Relaxed surfaces of CoTe (P4/nmm)

Miller indices refer to the conventional cell with roughly a = 3.9 Å, c = 6.0 Å. A slab's termination, or an adsorbate's site, needn't be the most stable one. Unless it was free, the lattice is the bulk crystal's, which may come from another functional.

A (001) slab (8 Co and 8 Te atoms), relaxed in r2SCAN+rVV10:
16
Lattice="5.3397 0 0 0 5.4399 0 0 0 23.599" pbc="T T F"
Te 2.67 1.36 7.129
Te 0 4.08 7.129
Co 1.335 0 8.774
Co 4.005 0 8.774
Co 1.335 2.72 8.774
Co 4.005 2.72 8.774
Te 0 1.36 10.428
Te 2.67 4.08 10.428
Te 2.67 1.36 13.171
Te 0 4.08 13.171
Co 1.335 0 14.825
Co 4.005 0 14.825
Co 1.335 2.72 14.825
Co 4.005 2.72 14.825
Te 0 1.36 16.47
Te 2.67 4.08 16.47
